Relaxed structures: Zn0.5625Cd0.4375Se/MgSe0.75Te0.25 on InP(001)

Each layer is strained to the substrate's lattice, and an alloy is one quasirandom cell.

A superlattice of the two layers (Cd11Mg24Se42Te6Zn13), relaxed in r2SCAN:
96
Lattice="8.3226 0 0 0 8.3226 0 0 0 36.2161" pbc="T T T"
Zn 0.038 0.031 0.559
Zn 4.126 0.095 0.627
Zn 0.026 4.128 0.596
Cd 4.143 4.053 0.658
Se 6.259 0.033 1.871
Se 2.063 0.114 1.988
Se 1.956 4.04 2.143
Se 6.375 4.154 2.052
Zn 2.044 2.012 3.544
Cd 2.066 6.294 3.536
Cd 6.261 6.323 3.545
Cd 6.272 2.023 3.593
Se 4.031 1.966 5.006
Se 0.129 1.956 5.067
Se 4.161 6.351 5.141
Se 0.004 6.354 5.174
Cd 4.11 4.116 6.546
Zn 0.038 0.029 6.572
Zn 4.117 0.038 6.554
Cd 0.05 4.12 6.568
Se 6.245 0.126 7.855
Se 2.069 0.006 7.987
Se 6.236 4.05 8.089
Se 2.086 4.172 8.226
Zn 2.058 2.02 9.439
Zn 6.267 2.014 9.429
Cd 6.271 6.32 9.431
Zn 2.058 6.322 9.451
Se 4.164 1.948 10.728
Se 0 2.055 10.823
Se 4.051 6.371 10.856
Se 0.116 6.265 10.95
Zn 0.039 4.123 12.219
Cd 4.116 4.118 12.217
Zn 0.029 0.04 12.26
Zn 4.131 0.042 12.256
Se 6.238 0.011 13.541
Se 2.082 0.132 13.641
Se 6.35 4.168 13.609
Se 1.968 4.048 13.746
Cd 2.061 6.292 15.146
Zn 2.059 2.047 15.173
Cd 6.241 2.07 15.19
Cd 6.261 6.273 15.182
Se 0.111 2.034 16.663
Se 4.033 2.056 16.654
Se 0.012 6.284 16.804
Se 4.149 6.276 16.763
Mg 0.113 4.117 18.123
Mg 4.041 4.14 18.139
Mg 0.006 0.048 18.27
Mg 4.147 0.032 18.26
Se 2.066 4.126 19.748
Te 6.249 4.103 19.749
Se 2.072 0.036 19.765
Se 6.245 0.051 19.769
Mg 1.98 6.238 21.179
Mg 2.078 2.083 21.303
Mg 6.355 6.342 21.308
Mg 6.241 1.973 21.467
Se 0.057 2.068 22.887
Se 4.102 2.068 22.884
Te 4.12 6.246 22.867
Se 0.055 6.251 22.864
Mg 0.11 4.165 24.376
Mg 0.125 8.316 24.389
Mg 4.043 0.102 24.499
Mg 4.053 4.051 24.487
Se 2.053 0.009 26.065
Te 6.272 0.006 26.064
Se 2.053 4.148 26.065
Te 6.27 4.152 26.068
Mg 2.071 2.068 27.578
Mg 2.085 6.251 27.56
Mg 6.242 2.079 27.829
Mg 6.238 6.241 27.817
Se 0.073 2.059 29.178
Se 4.084 2.05 29.2
Se 0.078 6.259 29.179
Se 4.085 6.267 29.196
Mg 0.129 4.15 30.622
Mg 4.03 4.161 30.65
Mg 0.026 0.008 30.696
Mg 4.132 8.316 30.758
Se 6.276 0.013 32.206
Te 6.257 4.143 32.239
Se 2.043 0.013 32.251
Se 2.062 4.133 32.274
Mg 1.931 6.242 33.708
Mg 2.052 2.061 33.797
Mg 6.403 6.36 33.82
Mg 6.272 1.956 33.884
Se 4.139 1.965 35.274
Te 4.128 6.332 35.311
Se 0.026 2.083 35.385
Se 0.048 6.24 35.45
